Relaxed crystal structures

Sc3Pb (I4/mmm), relaxed in r2SCAN:
{"group": "I4/mmm", "cell": {"a": 4.388, "c": 9.835}, "sites": [["Sc", "2a", 0, 0, 0], ["Sc", "4d", 0, 0.5, 0.25], ["Pb", "2b", 0, 0, 0.5]]}
